Relaxed structures: Pm-3m BaMoO3(111) on P63/mmc Mg(0001)

4 cells of BaMoO3(111) on 13 of Mg(0001), with [1-10] along [7-5-20]; the film is strained by −0.6% and −0.6% in the plane and +0.6% along its normal. The learned potential PET-MAD placed the film on the substrate, for up to three pairs of terminations. DFT then relaxed up to 6 Å on each side of the interface, with the rest of the substrate held and the rest of the film rigid, and the same atoms of each slab alone.

The interface (20 Ba, 65 Mg, 20 Mo and 60 O atoms), relaxed in r2SCAN+rVV10:
165
Lattice="-3.1418 10.8834 0 -7.8544 -8.1625 0 0 0 38.4" pbc="T T F"
Mg -7.854 -4.534 7.627
Mg -4.713 -4.534 7.627
Mg -9.425 -1.814 7.627
Mg -6.283 -1.814 7.627
Mg -3.142 -1.814 7.627
Mg -7.854 0.907 7.627
Mg -4.713 0.907 7.627
Mg -1.571 0.907 7.627
Mg -9.425 3.628 7.627
Mg -6.283 3.628 7.627
Mg -3.142 3.628 7.627
Mg -4.713 6.349 7.627
Mg -3.142 9.07 7.627
Mg -7.853 -6.35 10.243
Mg -6.282 -3.629 10.243
Mg -7.853 -0.908 10.243
Mg -4.711 -0.908 10.243
Mg -1.57 -0.908 10.243
Mg -9.424 1.813 10.243
Mg -6.282 1.813 10.243
Mg -3.14 1.813 10.243
Mg -7.853 4.534 10.243
Mg -4.711 4.534 10.243
Mg -1.57 4.534 10.243
Mg -6.282 7.254 10.243
Mg -3.14 7.254 10.243
Mg -7.854 -4.535 12.84
Mg -4.713 -4.535 12.84
Mg -9.425 -1.814 12.84
Mg -6.284 -1.814 12.84
Mg -3.142 -1.814 12.84
Mg -7.854 0.907 12.84
Mg -4.713 0.907 12.84
Mg -1.571 0.907 12.84
Mg -9.425 3.628 12.84
Mg -6.284 3.628 12.84
Mg -3.142 3.628 12.84
Mg -4.713 6.349 12.84
Mg -3.142 9.069 12.84
Mg -7.873 -6.349 15.418
Mg -4.721 -0.955 15.388
Mg -7.847 -0.888 15.376
Mg -9.434 1.794 15.365
Mg -6.312 1.809 15.381
Mg -3.126 1.823 15.411
Mg -7.797 4.545 15.4
Mg -1.566 4.511 15.415
Mg -6.291 7.257 15.394
Mg -3.179 7.298 15.397
Mg -6.293 -3.665 15.486
Mg -1.595 -0.886 15.492
Mg -4.677 4.53 15.477
Mg -9.446 -1.769 17.816
Mg -4.737 0.835 17.789
Mg -9.342 3.603 17.799
Mg -6.379 -1.802 18.01
Mg -6.234 3.509 18.04
Mg -4.727 6.352 18.023
Mg -3.062 9.136 18.034
Mg -4.671 -4.511 18.097
Mg -3.124 -1.857 18.079
Mg -7.857 -4.51 18.151
Mg -1.525 0.874 18.172
Mg -3.151 3.573 18.195
Mg -7.796 0.833 19.676
Mo -8.548 -2.356 20.368
Mo -4.62 1.761 20.368
Mo -10.147 3.098 20.371
Mo -6.191 7.182 20.414
O -8.126 -0.676 21.309
O -6.268 1.281 21.324
O -8.881 1.912 21.304
O -6.596 -6.221 21.428
O -4.646 -4.186 21.385
O -7.352 -3.501 21.39
O -2.681 -2.082 21.394
O -0.749 -0.076 21.38
O -3.46 0.629 21.42
O -4.215 3.374 21.383
O -2.251 5.389 21.423
O -4.983 6.057 21.406
Ba -5.383 -1.461 21.509
Ba -6.977 4.043 21.535
Ba -3.083 8.086 21.53
Ba -1.484 2.654 21.551
Mo -6.2 -4.606 22.524
Mo -2.27 -0.508 22.522
Mo -3.83 4.918 22.527
Mo -7.76 0.841 22.585
O -5.796 -3.003 23.747
O -5.409 4.469 23.749
O -4.23 9.233 23.749
O -7.766 -5.048 23.759
Ba -8.546 -2.335 23.794
O -3.835 -0.968 23.754
O -6.582 -0.293 23.755
O -9.339 0.389 23.753
O -1.867 1.076 23.761
Ba -4.614 1.758 23.792
O -7.372 2.442 23.763
Ba -10.13 3.117 23.794
O -2.66 3.785 23.761
O -8.158 5.155 23.758
O -3.44 6.514 23.76
Ba -6.192 7.197 23.806
Mo -5.403 -1.424 24.962
Mo -1.48 2.66 24.967
Mo -6.978 4.022 24.963
Mo -3.056 8.102 24.963
O -8.155 -6.63 26.101
Ba -6.191 -4.59 26.101
O -8.94 -3.909 26.101
O -4.227 -2.549 26.101
O -6.976 -1.869 26.101
O -9.726 -1.189 26.101
Ba -2.264 -0.508 26.101
O -5.013 0.172 26.101
Ba -7.762 0.852 26.101
O -10.511 1.532 26.101
O -3.049 2.213 26.101
O -5.798 2.893 26.101
O -8.547 3.573 26.101
Ba -3.835 4.933 26.101
O -6.584 5.614 26.101
O -4.62 7.654 26.101
Mo -8.548 -2.321 27.238
Mo -4.621 1.76 27.238
Mo -10.119 3.121 27.238
Mo -6.191 7.202 27.238
O -6.59 -6.191 28.406
O -4.608 -4.131 28.405
O -7.38 -3.444 28.407
O -2.663 -2.11 28.406
O -8.161 -0.749 28.406
O -0.681 -0.05 28.405
O -3.453 0.637 28.407
O -6.179 1.311 28.405
O -8.951 1.998 28.407
O -4.234 3.332 28.406
O -2.252 5.392 28.405
O -5.024 6.079 28.407
Ba -5.409 -1.414 28.501
Ba -1.481 2.667 28.501
Ba -6.979 4.027 28.501
Ba -3.052 8.109 28.501
Mo -6.194 -4.586 29.745
Mo -2.267 -0.505 29.745
Mo -7.765 0.856 29.745
Mo -3.838 4.937 29.745
O -7.702 -5.024 30.623
O -5.816 -3.065 30.627
O -3.774 -0.943 30.623
O -6.634 -0.233 30.622
O -9.272 0.418 30.623
O -1.889 1.016 30.627
O -7.387 2.377 30.627
O -2.707 3.848 30.622
O -5.345 4.499 30.623
O -8.205 5.208 30.622
O -3.46 6.458 30.627
O -4.278 9.29 30.622
Ba -8.552 -2.321 30.792
Ba -4.624 1.761 30.792
Ba -10.122 3.121 30.792
Ba -6.195 7.202 30.792

The strained slab of Pm-3m BaMoO3(111) alone (20 Ba, 20 Mo and 60 O atoms), relaxed in r2SCAN+rVV10:
100
Lattice="-3.1418 10.8834 0 -7.8544 -8.1625 0 0 0 24" pbc="T T F"
Mo -8.554 -2.348 6.92
Mo -4.626 1.733 6.921
Mo -10.124 3.093 6.923
Mo -6.197 7.174 6.922
O -6.573 -6.131 7.563
O -4.707 -4.19 7.554
O -7.32 -3.544 7.558
O -2.648 -2.05 7.566
O -8.141 -0.69 7.564
O -0.779 -0.111 7.556
O -3.392 0.535 7.553
O -6.276 1.25 7.556
O -8.89 1.895 7.555
O -4.216 3.393 7.559
O -2.349 5.329 7.554
O -4.963 5.975 7.552
Ba -5.413 -1.442 7.834
Ba -1.485 2.641 7.835
Ba -6.982 4.002 7.835
Ba -3.055 8.082 7.835
Mo -6.197 -4.61 8.834
Mo -2.27 -0.53 8.834
Mo -7.766 0.83 8.834
Mo -3.839 4.912 8.833
O -7.786 -5.066 10.021
O -5.797 -2.994 10.017
O -3.859 -0.985 10.021
O -6.574 -0.313 10.022
O -9.357 0.375 10.021
O -1.869 1.088 10.016
O -7.368 2.448 10.016
O -2.647 3.768 10.022
O -5.429 4.457 10.02
O -8.145 5.129 10.02
O -3.44 6.529 10.016
O -4.218 9.21 10.021
Ba -8.553 -2.341 10.16
Ba -4.625 1.741 10.161
Ba -10.123 3.102 10.16
Ba -6.195 7.183 10.16
Mo -5.41 -1.432 11.249
Mo -1.483 2.649 11.249
Mo -6.982 4.009 11.249
Mo -3.054 8.091 11.249
O -8.159 -6.643 12.401
Ba -6.195 -4.603 12.401
O -8.944 -3.922 12.401
O -4.231 -2.562 12.401
O -6.981 -1.882 12.401
O -9.73 -1.202 12.401
Ba -2.268 -0.521 12.401
O -5.017 0.159 12.401
Ba -7.766 0.839 12.401
O -10.515 1.519 12.401
O -3.053 2.2 12.401
O -5.802 2.88 12.401
O -8.551 3.56 12.401
Ba -3.839 4.92 12.401
O -6.588 5.6 12.401
O -4.624 7.641 12.401
Mo -8.552 -2.334 13.539
Mo -4.625 1.747 13.539
Mo -10.123 3.108 13.539
Mo -6.196 7.189 13.539
O -6.595 -6.204 14.706
O -4.612 -4.144 14.706
O -7.384 -3.457 14.707
O -2.667 -2.123 14.706
O -8.165 -0.762 14.706
O -0.685 -0.063 14.706
O -3.457 0.624 14.707
O -6.183 1.298 14.706
O -8.955 1.985 14.707
O -4.238 3.319 14.706
O -2.256 5.379 14.706
O -5.028 6.066 14.707
Ba -5.413 -1.427 14.801
Ba -1.485 2.654 14.801
Ba -6.984 4.014 14.801
Ba -3.056 8.095 14.801
Mo -6.199 -4.599 16.045
Mo -2.271 -0.518 16.045
Mo -7.769 0.843 16.045
Mo -3.842 4.924 16.045
O -7.706 -5.037 16.924
O -5.82 -3.078 16.927
O -3.778 -0.956 16.924
O -6.638 -0.246 16.923
O -9.277 0.405 16.924
O -1.893 1.003 16.927
O -7.391 2.363 16.927
O -2.711 3.835 16.923
O -5.349 4.486 16.924
O -8.209 5.195 16.923
O -3.464 6.445 16.927
O -4.282 9.277 16.923
Ba -8.556 -2.334 17.093
Ba -4.628 1.747 17.093
Ba -10.127 3.108 17.093
Ba -6.199 7.189 17.093

The interface (20 Ba, 65 Mg, 20 Mo and 60 O atoms), relaxed in r2SCAN+rVV10:
165
Lattice="-3.1418 10.8834 0 -7.8544 -8.1625 0 0 0 38.4" pbc="T T F"
Mg -7.854 -4.534 7.173
Mg -4.713 -4.534 7.173
Mg -9.425 -1.814 7.173
Mg -6.283 -1.814 7.173
Mg -3.142 -1.814 7.173
Mg -7.854 0.907 7.173
Mg -4.713 0.907 7.173
Mg -1.571 0.907 7.173
Mg -9.425 3.628 7.173
Mg -6.283 3.628 7.173
Mg -3.142 3.628 7.173
Mg -4.713 6.349 7.173
Mg -3.142 9.07 7.173
Mg -7.853 -6.35 9.79
Mg -6.282 -3.629 9.79
Mg -7.853 -0.908 9.79
Mg -4.711 -0.908 9.79
Mg -1.57 -0.908 9.79
Mg -9.424 1.813 9.79
Mg -6.282 1.813 9.79
Mg -3.14 1.813 9.79
Mg -7.853 4.534 9.79
Mg -4.711 4.534 9.79
Mg -1.57 4.534 9.79
Mg -6.282 7.254 9.79
Mg -3.14 7.254 9.79
Mg -7.854 -4.535 12.387
Mg -4.713 -4.535 12.387
Mg -9.425 -1.814 12.387
Mg -6.284 -1.814 12.387
Mg -3.142 -1.814 12.387
Mg -7.854 0.907 12.387
Mg -4.713 0.907 12.387
Mg -1.571 0.907 12.387
Mg -9.425 3.628 12.387
Mg -6.284 3.628 12.387
Mg -3.142 3.628 12.387
Mg -4.713 6.349 12.387
Mg -3.142 9.069 12.387
Mg -3.147 7.249 14.937
Mg -7.866 -6.356 14.982
Mg -6.284 -3.614 14.962
Mg -4.728 -0.925 14.953
Mg -1.583 -0.894 14.991
Mg -9.413 1.814 14.967
Mg -6.304 1.793 14.954
Mg -3.126 1.833 14.998
Mg -7.877 4.548 14.967
Mg -4.717 4.528 14.962
Mg -1.61 4.559 14.958
Mg -6.287 7.247 14.975
Mg -7.892 -0.93 15.055
Mg -7.906 -4.451 17.419
Mg -4.704 0.911 17.459
Mg -6.292 3.62 17.486
Mg -4.643 6.348 17.547
Mg -3.079 9.006 17.465
Mg -4.722 -4.531 17.619
Mg -3.126 -1.833 17.562
Mg -9.444 3.639 17.643
Mg -6.311 -1.83 17.679
Mg -7.841 0.873 17.681
Mg -3.131 3.677 17.732
Mg -1.564 0.903 17.753
Mg -9.459 -1.793 18.978
Ba -8.317 -4.517 21.02
O -9.053 -1.678 20.953
Ba -4.446 -0.339 20.971
Ba -9.971 1.118 21.035
Ba -5.999 5.097 20.977
O -5.617 -5.174 21.242
O -3.593 -3.05 21.233
O -6.452 -2.33 21.216
O -1.725 -1.085 21.241
O -7.22 0.281 21.221
O -2.531 1.729 21.236
O -5.159 2.394 21.239
O -3.261 4.336 21.201
O -4.1 7.191 21.223
O -7.501 -7.123 21.269
O -8.019 3.108 21.251
Mo -7.585 -1.244 22.087
Mo -3.652 2.829 22.11
Mo -9.123 4.201 22.149
Mo -5.235 8.272 22.112
Ba -5.231 -3.507 23.311
Ba -1.31 0.561 23.331
Ba -6.794 1.918 23.315
Ba -2.87 6.004 23.266
O -8.028 -2.849 23.395
O -3.285 -1.475 23.45
O -6.027 -0.795 23.433
O -8.816 -0.138 23.395
O -4.839 3.979 23.441
O -7.194 -5.542 23.464
O -4.061 1.231 23.455
O -9.545 2.587 23.472
O -2.091 3.276 23.45
O -7.583 4.645 23.466
O -5.626 6.676 23.451
O -3.67 8.732 23.454
Mo -8.381 -4.416 24.605
Mo -4.459 -0.347 24.601
Mo -9.948 1.005 24.606
Mo -6.011 5.1 24.616
Ba -7.596 -1.251 25.696
Ba -3.663 2.831 25.706
Ba -9.163 4.191 25.721
Ba -5.235 8.275 25.707
O -6.807 -3.958 25.755
O -4.848 -1.932 25.754
O -2.887 0.106 25.758
O -5.633 0.789 25.758
O -8.369 1.457 25.757
O -0.913 2.154 25.759
O -6.409 3.508 25.759
O -1.702 4.875 25.751
O -4.444 5.553 25.758
O -7.197 6.233 25.762
O -2.485 7.586 25.75
O -3.269 10.308 25.764
Mo -5.236 -3.522 26.897
Mo -1.309 0.559 26.897
Mo -6.807 1.92 26.897
Mo -2.88 6.001 26.897
Ba -8.378 -4.43 27.994
Ba -4.451 -0.349 27.994
Ba -9.949 1.012 27.994
Ba -6.022 5.093 27.994
O -7.604 -7.15 28.109
O -5.626 -5.098 28.113
O -3.676 -3.069 28.109
O -6.407 -2.393 28.112
O -9.175 -1.708 28.109
O -1.699 -1.016 28.113
O -7.197 0.344 28.113
O -2.48 1.688 28.112
O -5.247 2.373 28.109
O -7.978 3.049 28.112
O -3.27 4.425 28.113
O -4.051 7.13 28.112
Mo -7.597 -1.254 29.32
Mo -3.67 2.827 29.32
Mo -9.168 4.187 29.32
Mo -5.241 8.269 29.32
Ba -5.24 -3.52 30.278
Ba -1.313 0.561 30.278
Ba -6.811 1.921 30.278
Ba -2.884 6.003 30.278
O -7.14 -5.621 30.584
O -7.969 -2.751 30.581
O -3.212 -1.54 30.584
O -6.119 -0.825 30.603
O -8.71 -0.18 30.584
O -4.041 1.33 30.581
O -9.539 2.69 30.581
O -2.192 3.257 30.603
O -4.783 3.902 30.584
O -7.69 4.617 30.603
O -5.612 6.772 30.581
O -3.763 8.698 30.603
Mo -8.384 -4.425 31.229
Mo -4.457 -0.344 31.229
Mo -9.955 1.016 31.229
Mo -6.028 5.098 31.229

The strained slab of Pm-3m BaMoO3(111) alone (20 Ba, 20 Mo and 60 O atoms), relaxed in r2SCAN+rVV10:
100
Lattice="-3.1418 10.8834 0 -7.8544 -8.1625 0 0 0 24" pbc="T T F"
Ba -8.379 -4.426 6.907
Ba -4.452 -0.344 6.907
Ba -9.95 1.016 6.907
Ba -6.022 5.098 6.907
O -7.525 -7.13 7.079
O -5.647 -5.175 7.078
O -3.598 -3.049 7.079
O -6.467 -2.338 7.079
O -9.096 -1.688 7.079
O -1.719 -1.094 7.078
O -7.218 0.266 7.078
O -2.539 1.744 7.079
O -5.168 2.393 7.079
O -8.038 3.104 7.079
O -3.29 4.348 7.078
O -4.11 7.185 7.079
Mo -7.593 -1.251 7.98
Mo -3.666 2.831 7.98
Mo -9.164 4.191 7.98
Mo -5.237 8.272 7.98
Ba -5.237 -3.518 9.179
Ba -1.309 0.563 9.179
Ba -6.807 1.924 9.179
Ba -2.88 6.005 9.179
O -7.207 -5.551 9.3
O -7.988 -2.848 9.305
O -3.28 -1.47 9.3
O -6.012 -0.793 9.3
O -8.778 -0.109 9.3
O -4.061 1.233 9.305
O -9.559 2.593 9.305
O -2.084 3.288 9.3
O -4.851 3.972 9.3
O -7.582 4.648 9.3
O -5.631 6.675 9.305
O -3.655 8.73 9.3
Mo -8.378 -4.425 10.48
Mo -4.451 -0.344 10.48
Mo -9.949 1.016 10.48
Mo -6.022 5.098 10.48
O -6.806 -3.972 11.626
O -4.844 -1.933 11.622
Ba -7.592 -1.249 11.578
O -2.879 0.109 11.626
O -5.63 0.79 11.626
O -8.377 1.469 11.626
O -0.917 2.148 11.622
Ba -3.665 2.832 11.578
O -6.415 3.508 11.622
Ba -9.163 4.192 11.578
O -1.703 4.871 11.626
O -4.45 5.551 11.626
O -7.201 6.231 11.626
O -2.488 7.59 11.622
Ba -5.236 8.274 11.578
O -3.274 10.313 11.626
Mo -5.237 -3.522 12.767
Mo -1.309 0.559 12.767
Mo -6.808 1.92 12.767
Mo -2.88 6.001 12.767
Ba -8.378 -4.43 13.864
Ba -4.451 -0.349 13.864
Ba -9.949 1.012 13.864
Ba -6.022 5.093 13.864
O -7.604 -7.15 13.979
O -5.626 -5.098 13.983
O -3.677 -3.069 13.979
O -6.407 -2.393 13.982
O -9.175 -1.708 13.979
O -1.699 -1.016 13.983
O -7.197 0.344 13.983
O -2.48 1.688 13.982
O -5.248 2.373 13.979
O -7.978 3.049 13.982
O -3.27 4.425 13.983
O -4.051 7.13 13.982
Mo -7.598 -1.254 15.19
Mo -3.67 2.827 15.19
Mo -9.168 4.187 15.19
Mo -5.241 8.269 15.19
Ba -5.24 -3.52 16.148
Ba -1.313 0.561 16.148
Ba -6.811 1.921 16.148
Ba -2.884 6.003 16.148
O -7.14 -5.621 16.454
O -7.969 -2.751 16.451
O -3.213 -1.54 16.454
O -6.119 -0.825 16.473
O -8.711 -0.18 16.454
O -4.042 1.33 16.451
O -9.54 2.69 16.451
O -2.192 3.257 16.473
O -4.784 3.901 16.454
O -7.69 4.617 16.473
O -5.612 6.772 16.451
O -3.763 8.698 16.473
Mo -8.384 -4.425 17.098
Mo -4.457 -0.344 17.098
Mo -9.955 1.016 17.098
Mo -6.028 5.098 17.098
